Relaxed structures: P6/mmm ZrB2(0001) on R-3m GaGeTe(0001)

7 cells of ZrB2(0001) on 4 of GaGeTe(0001), with [1-540] along [1-210]; the film is strained by −3.2% and −3.2% in the plane and +2.3% along its normal. The learned potential PET-MAD placed the film on the substrate, for up to three pairs of terminations. DFT then relaxed up to 6 Å on each side of the interface, with the rest of the substrate held and the rest of the film rigid, and the same atoms of each slab alone.

The interface (56 B, 16 Ga, 16 Ge, 16 Te and 28 Zr atoms), relaxed in r2SCAN+rVV10:
132
Lattice="8.1077 0 0 -4.0539 7.0215 0 0 0 50.4" pbc="T T F"
Te 0.008 0.002 7.559
Te 4.062 0.002 7.559
Te -2.019 3.513 7.559
Te 2.035 3.513 7.559
Ga 2.033 1.173 8.816
Ga 6.087 1.173 8.816
Ga 0.007 4.684 8.816
Ga 4.06 4.684 8.816
Ge 2.028 1.17 11.239
Ge 6.082 1.17 11.239
Ge 0.001 4.681 11.239
Ge 4.055 4.681 11.239
Ge 0 2.341 12.051
Ge 4.054 2.341 12.051
Ge -2.027 5.851 12.051
Ge 2.027 5.851 12.051
Ga 0 2.341 14.475
Ga 4.054 2.341 14.475
Ga -2.027 5.851 14.475
Ga 2.027 5.851 14.475
Te 0 0 15.735
Te 4.054 0 15.735
Te -2.027 3.511 15.735
Te 2.027 3.511 15.735
Te 0 2.341 19.301
Te 4.054 2.341 19.301
Te -2.027 5.851 19.301
Te 2.027 5.851 19.301
Ga 0 0 20.561
Ga 4.054 0 20.561
Ga -2.027 3.511 20.561
Ga 2.027 3.511 20.561
Ge 0 0 22.985
Ge 4.054 0 22.985
Ge -2.027 3.511 22.985
Ge 2.027 3.511 22.985
Ge 2.018 1.179 23.788
Ge 6.086 1.159 23.791
Ge -0.007 4.681 23.784
Ge 4.058 4.688 23.785
Ga 1.733 0.9 26.266
Ga 5.888 1.162 26.286
Ga 0.004 4.541 26.296
Ga 3.975 4.505 26.284
Te 3.754 2.083 27.718
Te 2.02 5.765 27.782
Te -0.226 2.224 27.897
Te -2.04 5.634 27.865
Zr 6.436 0.643 30.307
Zr -0.53 6.665 30.344
Zr 1.221 1.647 30.396
Zr 4.098 2.648 30.438
Zr -1.122 3.664 30.387
Zr 1.786 4.653 30.411
Zr 4.664 5.657 30.411
B 0.042 0.311 32.134
B 4.69 0.972 32.135
B 2.951 1.303 32.143
B -0.53 1.976 32.13
B 5.847 2.311 32.134
B 0.623 3.314 32.14
B 0.044 4.993 32.132
B -1.691 5.329 32.139
B 2.935 5.998 32.137
B 1.206 6.332 32.129
B -2.265 6.993 32.137
B 2.363 2.979 32.154
B 5.261 3.992 32.153
B 3.519 4.324 32.16
Zr 6.418 0.644 33.949
Zr 1.204 1.644 33.949
Zr -1.11 3.652 33.945
Zr 1.783 4.657 33.95
Zr -0.528 6.659 33.949
Zr 4.104 2.643 33.952
Zr 4.681 5.661 33.953
B 0.048 0.307 35.744
B 4.681 0.976 35.744
B 2.944 1.311 35.744
B -0.531 1.979 35.744
B 5.839 2.314 35.744
B 2.365 2.982 35.744
B 0.627 3.317 35.744
B 5.26 3.986 35.744
B 3.523 4.32 35.744
B 0.048 4.989 35.744
B -1.689 5.323 35.744
B 2.944 5.992 35.744
B 1.206 6.326 35.744
B -2.268 6.995 35.744
Zr 6.418 0.642 37.558
Zr 1.206 1.645 37.558
Zr 4.102 2.648 37.558
Zr -1.11 3.651 37.558
Zr 1.786 4.654 37.558
Zr 4.681 5.657 37.558
Zr -0.531 6.66 37.558
B 0.049 0.306 39.361
B 4.681 0.975 39.361
B 2.945 1.309 39.361
B -0.531 1.978 39.361
B 5.84 2.312 39.361
B 2.365 2.981 39.361
B 0.628 3.315 39.361
B 5.26 3.985 39.361
B 3.524 4.318 39.361
B 0.048 4.987 39.361
B -1.688 5.322 39.361
B 2.944 5.991 39.361
B 1.207 6.324 39.361
B -2.268 6.994 39.361
Zr 6.418 0.64 41.178
Zr 1.206 1.644 41.178
Zr 4.101 2.647 41.178
Zr -1.111 3.65 41.178
Zr 1.785 4.653 41.178
Zr 4.681 5.656 41.178
Zr -0.531 6.659 41.178
B 0.046 0.304 42.885
B 4.678 0.971 42.886
B 2.942 1.308 42.885
B -0.534 1.974 42.886
B 5.838 2.311 42.885
B 2.362 2.977 42.886
B 0.625 3.314 42.885
B 5.257 3.98 42.886
B 3.521 4.317 42.885
B 0.045 4.983 42.886
B -1.691 5.32 42.885
B 2.941 5.986 42.886
B 1.204 6.323 42.885
B -2.271 6.989 42.886

The strained slab of P6/mmm ZrB2(0001) alone (56 B and 28 Zr atoms), relaxed in r2SCAN+rVV10:
84
Lattice="8.1077 0 0 -4.0539 7.0215 0 0 0 25.6" pbc="T T F"
Zr 6.418 0.591 6.567
Zr 1.206 1.594 6.567
Zr 4.102 2.597 6.567
Zr -1.111 3.6 6.567
Zr 1.785 4.603 6.567
Zr 4.681 5.606 6.567
Zr -0.531 6.61 6.567
B 0.045 0.259 8.298
B 4.683 0.924 8.298
B 2.941 1.262 8.298
B -0.529 1.927 8.298
B 5.836 2.264 8.298
B 2.367 2.93 8.298
B 0.624 3.268 8.298
B 5.263 3.933 8.298
B 3.52 4.271 8.298
B 0.05 4.936 8.298
B -1.692 5.274 8.298
B 2.946 5.939 8.298
B 1.203 6.277 8.298
B -2.266 6.942 8.298
Zr 6.418 0.591 10.106
Zr 1.206 1.594 10.106
Zr 4.102 2.598 10.106
Zr -1.11 3.601 10.106
Zr 1.785 4.604 10.106
Zr 4.681 5.607 10.106
Zr -0.531 6.61 10.106
B 0.048 0.257 11.906
B 4.681 0.926 11.906
B 2.944 1.26 11.906
B -0.531 1.929 11.906
B 5.839 2.263 11.906
B 2.365 2.932 11.906
B 0.627 3.266 11.906
B 5.26 3.935 11.906
B 3.523 4.269 11.906
B 0.048 4.938 11.906
B -1.689 5.272 11.906
B 2.944 5.941 11.906
B 1.206 6.276 11.906
B -2.268 6.944 11.906
Zr 6.418 0.592 13.72
Zr 1.206 1.595 13.72
Zr 4.102 2.598 13.72
Zr -1.11 3.601 13.72
Zr 1.786 4.604 13.72
Zr 4.681 5.607 13.72
Zr -0.531 6.61 13.72
B 0.049 0.256 15.523
B 4.681 0.925 15.522
B 2.944 1.259 15.523
B -0.531 1.928 15.522
B 5.84 2.262 15.523
B 2.365 2.931 15.522
B 0.628 3.265 15.523
B 5.26 3.934 15.522
B 3.524 4.268 15.523
B 0.048 4.937 15.522
B -1.689 5.271 15.523
B 2.944 5.94 15.522
B 1.207 6.274 15.523
B -2.268 6.943 15.522
Zr 6.418 0.59 17.339
Zr 1.206 1.593 17.339
Zr 4.101 2.596 17.339
Zr -1.111 3.599 17.339
Zr 1.785 4.602 17.339
Zr 4.681 5.606 17.339
Zr -0.532 6.609 17.339
B 0.046 0.254 19.047
B 4.678 0.921 19.047
B 2.942 1.257 19.047
B -0.534 1.924 19.047
B 5.837 2.26 19.047
B 2.362 2.927 19.047
B 0.625 3.263 19.047
B 5.257 3.93 19.047
B 3.521 4.266 19.047
B 0.045 4.933 19.047
B -1.691 5.269 19.047
B 2.941 5.936 19.047
B 1.204 6.272 19.047
B -2.271 6.939 19.047

The interface (56 B, 16 Ga, 16 Ge, 16 Te and 28 Zr atoms), relaxed in r2SCAN+rVV10:
132
Lattice="8.1077 0 0 -4.0539 7.0215 0 0 0 50.4" pbc="T T F"
Te 0.008 0.002 7.419
Te 4.062 0.002 7.419
Te -2.019 3.513 7.419
Te 2.035 3.513 7.419
Ga 2.033 1.173 8.675
Ga 6.087 1.173 8.675
Ga 0.007 4.684 8.675
Ga 4.06 4.684 8.675
Ge 2.028 1.17 11.098
Ge 6.082 1.17 11.098
Ge 0.001 4.681 11.098
Ge 4.055 4.681 11.098
Ge 0 2.341 11.911
Ge 4.054 2.341 11.911
Ge -2.027 5.851 11.911
Ge 2.027 5.851 11.911
Ga 0 2.341 14.335
Ga 4.054 2.341 14.335
Ga -2.027 5.851 14.335
Ga 2.027 5.851 14.335
Te 0 0 15.595
Te 4.054 0 15.595
Te -2.027 3.511 15.595
Te 2.027 3.511 15.595
Te 0 2.341 19.161
Te 4.054 2.341 19.161
Te -2.027 5.851 19.161
Te 2.027 5.851 19.161
Ga 0 0 20.421
Ga 4.054 0 20.421
Ga -2.027 3.511 20.421
Ga 2.027 3.511 20.421
Ge 0 0 22.845
Ge 4.054 0 22.845
Ge -2.027 3.511 22.845
Ge 2.027 3.511 22.845
Ge -0.005 4.675 23.639
Ge 2.029 1.176 23.668
Ge 6.073 1.176 23.666
Ge 4.053 4.678 23.669
Ga 6.098 1.108 26.127
Ga 1.983 1.161 26.135
Ga -0.005 4.649 26.102
Ga 4.081 4.738 26.132
Te 4.055 2.346 27.425
Te -0.058 2.299 27.464
Te 2.041 5.8 27.467
Te -1.994 5.891 27.476
B -0.576 1.695 29.817
B 4.069 2.356 29.769
B 2.902 5.694 29.832
B -2.3 6.711 29.847
B 6.366 0.352 29.894
B 4.665 0.643 29.875
B 1.19 1.363 29.899
B 2.287 2.695 29.877
B -1.15 3.405 29.888
B 5.247 3.731 29.887
B 1.718 4.329 29.894
B 0.008 4.696 29.899
B 4.653 5.344 29.892
B -0.524 6.348 29.875
Zr 0.014 0.019 31.569
Zr 2.928 1.018 31.566
Zr 5.795 2.031 31.567
Zr 0.566 3.011 31.61
Zr 3.477 4.012 31.573
Zr -1.722 5.061 31.613
Zr 1.192 6.013 31.605
B 6.386 0.348 33.414
B 4.648 0.684 33.413
B 1.174 1.349 33.416
B -0.57 1.685 33.41
B 4.069 2.353 33.407
B 2.326 2.686 33.414
B -1.149 3.357 33.418
B 5.221 3.694 33.413
B 1.752 4.356 33.416
B 0.011 4.694 33.424
B 4.646 5.363 33.415
B 2.909 5.698 33.412
B -0.562 6.369 33.42
B -2.306 6.707 33.411
Zr 0.013 0.014 35.217
Zr 2.908 1.017 35.217
Zr 5.804 2.02 35.217
Zr 0.592 3.023 35.217
Zr 3.487 4.026 35.217
Zr -1.725 5.029 35.217
Zr 1.171 6.032 35.217
B 6.383 0.348 37.03
B 4.646 0.682 37.03
B 1.171 1.351 37.03
B -0.566 1.685 37.03
B 4.067 2.354 37.03
B 2.329 2.689 37.03
B -1.146 3.357 37.03
B 5.225 3.692 37.03
B 1.75 4.36 37.03
B 0.013 4.695 37.03
B 4.646 5.363 37.03
B 2.908 5.698 37.03
B -0.566 6.367 37.03
B -2.304 6.701 37.03
Zr 0.011 0.013 38.828
Zr 2.907 1.016 38.828
Zr 5.802 2.019 38.828
Zr 0.59 3.022 38.828
Zr 3.486 4.025 38.828
Zr -1.726 5.028 38.828
Zr 1.169 6.031 38.828
B 6.381 0.346 40.647
B 4.643 0.679 40.648
B 1.169 1.349 40.647
B -0.569 1.683 40.648
B 4.065 2.353 40.647
B 2.327 2.686 40.648
B -1.147 3.356 40.647
B 5.222 3.689 40.648
B 1.748 4.359 40.647
B 0.01 4.692 40.648
B 4.644 5.362 40.647
B 2.906 5.695 40.648
B -0.568 6.365 40.647
B -2.306 6.698 40.648
Zr 0.01 0.014 42.382
Zr 2.906 1.017 42.382
Zr 5.801 2.02 42.382
Zr 0.589 3.023 42.382
Zr 3.485 4.026 42.382
Zr -1.727 5.029 42.382
Zr 1.168 6.032 42.382

The strained slab of P6/mmm ZrB2(0001) alone (56 B and 28 Zr atoms), relaxed in r2SCAN+rVV10:
84
Lattice="8.1077 0 0 -4.0539 7.0215 0 0 0 25.6" pbc="T T F"
B 6.411 0.321 6.562
B 4.657 0.647 6.562
B 1.199 1.324 6.562
B -0.555 1.65 6.562
B 4.095 2.328 6.563
B 2.341 2.652 6.562
B -1.117 3.331 6.562
B 5.237 3.656 6.562
B 1.779 4.334 6.562
B 0.024 4.659 6.562
B 4.675 5.336 6.562
B 2.92 5.662 6.562
B -0.538 6.34 6.563
B -2.291 6.665 6.562
Zr 2.929 0.986 8.259
Zr 5.824 1.989 8.259
Zr 0.612 2.992 8.259
Zr 3.508 3.995 8.259
Zr -1.704 4.998 8.26
Zr 1.191 6.001 8.259
Zr -4.021 7.004 8.258
B 6.405 0.317 10.082
B 4.664 0.652 10.082
B 1.193 1.32 10.082
B -0.548 1.655 10.081
B 4.088 2.323 10.082
B 2.348 2.658 10.082
B -1.124 3.326 10.082
B 5.243 3.661 10.082
B 1.772 4.329 10.082
B 0.031 4.664 10.082
B 4.668 5.332 10.082
B 2.927 5.667 10.081
B -0.545 6.335 10.082
B -2.285 6.67 10.082
Zr 2.929 0.986 11.884
Zr 5.824 1.989 11.884
Zr 0.612 2.992 11.884
Zr 3.508 3.995 11.884
Zr -1.704 4.998 11.884
Zr 1.191 6.002 11.884
Zr -4.021 7.005 11.884
B 6.403 0.318 13.697
B 4.666 0.652 13.697
B 1.191 1.321 13.697
B -0.546 1.655 13.697
B 4.087 2.324 13.697
B 2.349 2.658 13.697
B -1.125 3.327 13.697
B 5.245 3.661 13.697
B 1.77 4.33 13.697
B 0.033 4.664 13.697
B 4.666 5.333 13.697
B 2.929 5.667 13.697
B -0.546 6.336 13.697
B -2.283 6.67 13.697
Zr 2.927 0.985 15.495
Zr 5.823 1.988 15.495
Zr 0.61 2.991 15.495
Zr 3.506 3.994 15.495
Zr -1.706 4.997 15.495
Zr 1.19 6.001 15.495
Zr -4.022 7.004 15.495
B 6.402 0.316 17.314
B 4.664 0.649 17.315
B 1.19 1.319 17.314
B -0.548 1.652 17.315
B 4.085 2.322 17.314
B 2.347 2.655 17.315
B -1.127 3.325 17.314
B 5.243 3.658 17.315
B 1.769 4.328 17.314
B 0.031 4.661 17.315
B 4.664 5.331 17.314
B 2.926 5.664 17.315
B -0.548 6.334 17.314
B -2.286 6.667 17.315
Zr 2.926 0.986 19.05
Zr 5.822 1.989 19.05
Zr 0.609 2.992 19.05
Zr 3.505 3.995 19.05
Zr -1.707 4.998 19.05
Zr 1.189 6.002 19.05
Zr -4.024 7.005 19.05
